Relaxed structures: Pmc21 AlGaN2(010) [wurtzite (10-10)] on Fdd2 Sr3As4(010)

6 cells of AlGaN2(010) on 2 of Sr3As4(010), with [100] along [001]; the film is strained by −2.6% and −4.8% in the plane and +2.5% along its normal. The learned potential PET-MAD placed the film on the substrate, for up to three pairs of terminations. DFT then relaxed up to 6 Å on each side of the interface, with the rest of the substrate held and the rest of the film rigid, and the same atoms of each slab alone.

The interface (48 Al, 40 As, 48 Ga, 96 N and 30 Sr atoms), relaxed in r2SCAN+rVV10:
262
Lattice="5.9836 0 0 0 14.8715 0 0 0 57.6" pbc="T T F"
As 4.449 4.974 7.085
As 1.458 12.41 7.085
Sr 1.485 3.936 7.182
Sr 4.477 11.372 7.182
As 2.946 1.295 8.303
As 5.938 8.73 8.303
As 5.949 6.245 8.573
As 2.958 13.681 8.573
Sr 2.995 7.372 8.65
Sr 0.003 14.808 8.65
As 1.413 2.442 9.917
As 4.405 9.878 9.917
Sr 4.375 3.7 9.994
Sr 1.383 11.135 9.994
Sr 2.82 0.04 11.502
Sr 5.812 7.476 11.502
As 2.868 6.129 11.57
As 5.86 13.565 11.57
As 4.502 2.44 12.938
As 1.51 9.876 12.938
Sr 1.504 3.718 12.98
As 4.502 4.996 13.023
Sr 4.495 11.154 12.98
As 1.51 12.432 13.023
As 2.882 1.277 14.407
As 5.874 8.713 14.407
Sr 2.841 7.404 14.463
Sr 5.833 14.84 14.463
Sr 4.337 3.686 15.97
As 1.387 4.995 16.027
Sr 1.345 11.122 15.97
As 4.378 12.431 16.027
As 0.014 1.278 17.411
As 3.006 8.714 17.411
Sr 3 0 17.453
As 3.006 6.158 17.495
Sr 0.008 7.436 17.453
As 0.014 13.593 17.495
As 4.378 2.441 18.879
Sr 1.345 3.75 18.936
As 1.387 9.877 18.879
Sr 4.337 11.186 18.936
Sr 5.833 0.032 20.443
Sr 2.841 7.468 20.443
As 5.874 6.159 20.5
As 2.882 13.595 20.5
As 1.51 2.44 21.884
Sr 4.495 3.718 21.926
As 4.502 9.876 21.884
Sr 1.504 11.154 21.926
As 1.51 4.996 21.968
As 4.502 12.432 21.968
Sr 5.821 7.398 23.245
As 2.83 8.845 23.32
As 5.905 1.231 23.351
Sr 2.802 14.835 23.672
Sr 1.422 3.574 24.865
As 4.444 4.866 24.875
Sr 4.404 11.212 25.123
As 1.567 12.509 25.658
Sr 2.977 7.342 25.897
As 0.215 6.079 26.063
As 5.931 8.499 26.078
As 3.046 1.302 26.725
As 2.944 13.714 27.417
Sr 0.042 0.382 27.593
As 1.742 3.117 27.881
As 4.541 8.986 28.013
Sr 1.403 10.494 28.059
Sr 4.43 4.839 28.162
N 2.882 5.881 30.048
Ga 5.741 7.797 30.029
N 5.848 0.847 30.072
Ga 2.785 2.732 30.114
N 5.803 5.914 30.054
N 2.818 10.918 30.09
N 5.884 10.911 30.127
Ga 2.837 12.805 30.071
N 2.848 0.895 30.178
Ga 5.931 2.699 30.211
Ga 2.865 7.717 30.212
Ga 5.84 12.688 30.447
Al 1.338 5.359 30.929
Al 1.37 0.395 31.048
Al 4.336 0.406 31.022
N 4.36 3.493 30.966
N 1.311 8.473 30.993
Al 4.327 10.343 30.967
Al 4.356 5.384 31.063
N 4.318 8.483 31.143
Al 1.377 10.348 31.084
N 4.301 13.418 31.125
N 1.358 3.503 31.157
N 1.387 13.421 31.156
N 1.341 1.02 32.835
N 4.357 1.027 32.813
Al 4.344 2.88 32.837
N 1.349 5.979 32.761
N 4.339 5.97 32.828
Al 1.33 7.826 32.832
N 4.339 10.93 32.796
Al 1.352 2.873 32.903
Al 4.335 7.829 32.89
N 1.355 10.927 32.853
Al 1.369 12.781 32.927
Al 4.319 12.777 32.908
Ga 2.853 0.424 33.817
Ga 5.835 0.405 33.83
N 2.86 3.44 33.804
N 5.828 3.442 33.807
Ga 2.826 5.365 33.813
Ga 5.853 5.364 33.814
N 2.823 8.382 33.801
N 5.837 8.39 33.805
Ga 2.86 10.301 33.83
Ga 5.824 10.312 33.825
N 5.832 13.346 33.811
N 2.849 13.366 33.834
N 2.845 0.952 35.672
N 5.837 0.952 35.672
Ga 2.845 2.878 35.657
Ga 5.836 2.878 35.657
N 2.845 5.909 35.672
N 5.837 5.909 35.672
Ga 2.845 7.835 35.657
Ga 5.836 7.835 35.657
N 2.845 10.867 35.672
N 5.837 10.867 35.672
Ga 2.845 12.792 35.657
Ga 5.836 12.792 35.657
Al 1.349 0.39 36.613
Al 4.341 0.39 36.613
Al 1.349 5.347 36.613
Al 4.341 5.347 36.613
Al 1.349 10.304 36.613
Al 4.341 10.304 36.613
N 1.348 3.486 36.673
N 4.34 3.486 36.673
N 1.348 8.443 36.673
N 4.34 8.443 36.673
N 1.348 13.4 36.673
N 4.34 13.4 36.673
N 1.349 1.009 38.378
N 4.341 1.009 38.378
Al 1.348 2.869 38.438
Al 4.34 2.869 38.438
N 1.349 5.966 38.378
N 4.341 5.966 38.378
Al 1.348 7.826 38.438
Al 4.34 7.826 38.438
N 1.349 10.923 38.378
N 4.341 10.923 38.378
Al 1.348 12.783 38.438
Al 4.34 12.783 38.438
Ga 2.845 0.4 39.394
Ga 5.837 0.4 39.394
N 2.844 3.432 39.379
N 5.836 3.432 39.379
Ga 2.845 5.357 39.394
Ga 5.837 5.357 39.394
N 2.844 8.389 39.379
N 5.836 8.389 39.379
Ga 2.845 10.314 39.394
Ga 5.837 10.314 39.394
N 2.844 13.346 39.379
N 5.836 13.346 39.379
N 2.845 0.952 41.245
N 5.837 0.952 41.245
Ga 2.845 2.878 41.23
Ga 5.836 2.878 41.23
N 2.845 5.909 41.245
N 5.837 5.909 41.245
Ga 2.845 7.835 41.23
Ga 5.836 7.835 41.23
N 2.845 10.867 41.245
N 5.837 10.867 41.245
Ga 2.845 12.792 41.23
Ga 5.836 12.792 41.23
Al 1.349 0.39 42.186
Al 4.341 0.39 42.186
N 1.348 3.486 42.246
N 4.34 3.486 42.246
Al 1.349 5.347 42.186
Al 4.341 5.347 42.186
N 1.348 8.443 42.246
N 4.34 8.443 42.246
Al 1.349 10.304 42.186
Al 4.341 10.304 42.186
N 1.348 13.4 42.246
N 4.34 13.4 42.246
N 1.349 1.009 43.95
N 4.341 1.009 43.95
Al 1.348 2.869 44.011
Al 4.34 2.869 44.011
N 1.349 5.966 43.95
N 4.341 5.966 43.95
Al 1.348 7.826 44.011
Al 4.34 7.826 44.011
N 1.349 10.923 43.95
N 4.341 10.923 43.95
Al 1.348 12.783 44.011
Al 4.34 12.783 44.011
Ga 2.845 0.4 44.967
Ga 5.837 0.4 44.967
N 2.844 3.432 44.952
N 5.836 3.432 44.952
Ga 2.845 5.357 44.967
Ga 5.837 5.357 44.967
N 2.844 8.389 44.952
N 5.836 8.389 44.952
Ga 2.845 10.314 44.967
Ga 5.837 10.314 44.967
N 2.844 13.346 44.952
N 5.836 13.346 44.952
N 2.842 0.96 46.808
N 5.834 0.96 46.808
Ga 2.843 2.89 46.812
Ga 5.835 2.89 46.812
N 2.842 5.917 46.808
N 5.834 5.917 46.808
Ga 2.843 7.847 46.812
Ga 5.835 7.847 46.812
N 2.842 10.874 46.808
N 5.834 10.874 46.808
Ga 2.843 12.804 46.812
Ga 5.835 12.804 46.812
Al 1.347 0.38 47.711
Al 4.339 0.38 47.711
Al 1.347 5.338 47.711
Al 4.339 5.338 47.711
Al 1.347 10.295 47.711
Al 4.339 10.295 47.711
N 1.347 3.488 47.827
N 4.339 3.488 47.827
N 1.347 8.446 47.827
N 4.339 8.446 47.827
N 1.347 13.403 47.827
N 4.339 13.403 47.827
N 1.346 1.025 49.51
N 4.338 1.025 49.51
N 1.346 5.982 49.51
N 4.338 5.982 49.51
N 1.346 10.94 49.51
N 4.338 10.94 49.51
Al 1.348 2.873 49.659
Al 4.34 2.873 49.659
Al 1.348 7.831 49.659
Al 4.34 7.831 49.659
Al 1.348 12.788 49.659
Al 4.34 12.788 49.659
Ga 2.841 0.218 50.276
Ga 5.833 0.218 50.276
Ga 2.841 5.175 50.276
Ga 5.833 5.175 50.276
Ga 2.841 10.132 50.276
Ga 5.833 10.132 50.276
N 2.843 3.4 50.531
N 5.835 3.4 50.531
N 2.843 8.357 50.531
N 5.835 8.357 50.531
N 2.843 13.314 50.531
N 5.835 13.314 50.531

The strained slab of Pmc21 AlGaN2(010) [wurtzite (10-10)] alone (48 Al, 48 Ga and 96 N atoms), relaxed in r2SCAN+rVV10:
192
Lattice="5.9836 0 0 0 14.8715 0 0 0 33.6" pbc="T T F"
N 2.848 0.954 6.579
N 5.84 0.954 6.579
N 2.848 5.911 6.579
N 5.84 5.911 6.579
N 2.848 10.868 6.579
N 5.84 10.868 6.579
Ga 2.848 2.73 6.819
Ga 5.84 2.73 6.819
Ga 2.848 7.688 6.819
Ga 5.84 7.688 6.819
Ga 2.848 12.645 6.819
Ga 5.84 12.645 6.819
Al 1.352 0.422 7.447
Al 4.344 0.422 7.447
Al 1.352 5.379 7.447
Al 4.344 5.379 7.447
Al 1.352 10.336 7.447
Al 4.344 10.336 7.447
N 1.352 3.531 7.599
N 4.344 3.531 7.599
N 1.352 8.488 7.599
N 4.344 8.488 7.599
N 1.352 13.445 7.599
N 4.344 13.445 7.599
N 1.352 1.03 9.287
N 4.344 1.03 9.287
N 1.352 5.987 9.287
N 4.344 5.987 9.287
N 1.352 10.944 9.287
N 4.344 10.944 9.287
Al 1.352 2.88 9.394
Al 4.344 2.88 9.394
Al 1.352 7.837 9.394
Al 4.344 7.837 9.394
Al 1.352 12.794 9.394
Al 4.344 12.794 9.394
Ga 2.848 0.425 10.297
Ga 5.84 0.425 10.297
N 2.848 3.455 10.304
N 5.84 3.455 10.304
Ga 2.848 5.382 10.297
Ga 5.84 5.382 10.297
N 2.848 8.412 10.304
N 5.84 8.412 10.304
Ga 2.848 10.339 10.297
Ga 5.84 10.339 10.297
N 2.848 13.369 10.304
N 5.84 13.369 10.304
Ga 2.849 2.894 12.146
Ga 5.841 2.894 12.146
Ga 2.849 7.851 12.146
Ga 5.841 7.851 12.146
Ga 2.849 12.808 12.146
Ga 5.841 12.808 12.146
N 2.849 0.968 12.161
N 5.841 0.968 12.161
N 2.849 5.925 12.161
N 5.841 5.925 12.161
N 2.849 10.883 12.161
N 5.841 10.883 12.161
Al 1.354 0.406 13.101
Al 4.346 0.406 13.101
Al 1.354 5.363 13.101
Al 4.346 5.363 13.101
Al 1.354 10.32 13.101
Al 4.346 10.32 13.101
N 1.353 3.502 13.162
N 4.345 3.502 13.162
N 1.353 8.459 13.162
N 4.345 8.459 13.162
N 1.353 13.416 13.162
N 4.345 13.416 13.162
N 1.354 1.025 14.866
N 4.345 1.025 14.866
Al 1.353 2.885 14.926
Al 4.345 2.885 14.926
N 1.354 5.982 14.866
N 4.345 5.982 14.866
Al 1.353 7.842 14.926
Al 4.345 7.842 14.926
N 1.354 10.939 14.866
N 4.345 10.939 14.866
Al 1.353 12.799 14.926
Al 4.345 12.799 14.926
Ga 2.85 0.416 15.882
Ga 5.841 0.416 15.882
N 2.849 3.448 15.867
N 5.84 3.448 15.867
Ga 2.85 5.373 15.882
Ga 5.841 5.373 15.882
N 2.849 8.405 15.867
N 5.84 8.405 15.867
Ga 2.85 10.33 15.882
Ga 5.841 10.33 15.882
N 2.849 13.362 15.867
N 5.84 13.362 15.867
N 2.849 0.968 17.734
N 5.841 0.968 17.734
Ga 2.849 2.894 17.718
Ga 5.841 2.894 17.718
N 2.849 5.925 17.734
N 5.841 5.925 17.734
Ga 2.849 7.851 17.718
Ga 5.841 7.851 17.718
N 2.849 10.883 17.734
N 5.841 10.883 17.734
Ga 2.849 12.808 17.718
Ga 5.841 12.808 17.718
Al 1.354 0.406 18.674
Al 4.346 0.406 18.674
N 1.353 3.502 18.735
N 4.345 3.502 18.735
Al 1.354 5.363 18.674
Al 4.346 5.363 18.674
N 1.353 8.459 18.735
N 4.345 8.459 18.735
Al 1.354 10.32 18.674
Al 4.346 10.32 18.674
N 1.353 13.416 18.735
N 4.345 13.416 18.735
N 1.354 1.025 20.439
N 4.345 1.025 20.439
N 1.354 5.982 20.439
N 4.345 5.982 20.439
N 1.354 10.939 20.439
N 4.345 10.939 20.439
Al 1.353 2.885 20.499
Al 4.345 2.885 20.499
Al 1.353 7.842 20.499
Al 4.345 7.842 20.499
Al 1.353 12.799 20.499
Al 4.345 12.799 20.499
N 2.849 3.448 21.44
N 5.84 3.448 21.44
N 2.849 8.405 21.44
N 5.84 8.405 21.44
N 2.849 13.362 21.44
N 5.84 13.362 21.44
Ga 2.85 0.416 21.455
Ga 5.841 0.416 21.455
Ga 2.85 5.373 21.455
Ga 5.841 5.373 21.455
Ga 2.85 10.33 21.455
Ga 5.841 10.33 21.455
N 2.847 0.976 23.296
N 5.839 0.976 23.296
Ga 2.848 2.906 23.3
Ga 5.84 2.906 23.3
N 2.847 5.933 23.296
N 5.839 5.933 23.296
Ga 2.848 7.863 23.3
Ga 5.84 7.863 23.3
N 2.847 10.89 23.296
N 5.839 10.89 23.296
Ga 2.848 12.82 23.3
Ga 5.84 12.82 23.3
Al 1.352 0.396 24.199
Al 4.343 0.396 24.199
Al 1.352 5.354 24.199
Al 4.343 5.354 24.199
Al 1.352 10.311 24.199
Al 4.343 10.311 24.199
N 1.352 3.504 24.315
N 4.344 3.504 24.315
N 1.352 8.461 24.315
N 4.344 8.461 24.315
N 1.352 13.419 24.315
N 4.344 13.419 24.315
N 1.35 1.041 25.999
N 4.342 1.041 25.999
N 1.35 5.998 25.999
N 4.342 5.998 25.999
N 1.35 10.956 25.999
N 4.342 10.956 25.999
Al 1.353 2.889 26.147
Al 4.345 2.889 26.147
Al 1.353 7.846 26.147
Al 4.345 7.846 26.147
Al 1.353 12.804 26.147
Al 4.345 12.804 26.147
Ga 2.846 0.234 26.764
Ga 5.838 0.234 26.764
Ga 2.846 5.191 26.764
Ga 5.838 5.191 26.764
Ga 2.846 10.148 26.764
Ga 5.838 10.148 26.764
N 2.848 3.416 27.019
N 5.84 3.416 27.019
N 2.848 8.373 27.019
N 5.84 8.373 27.019
N 2.848 13.33 27.019
N 5.84 13.33 27.019
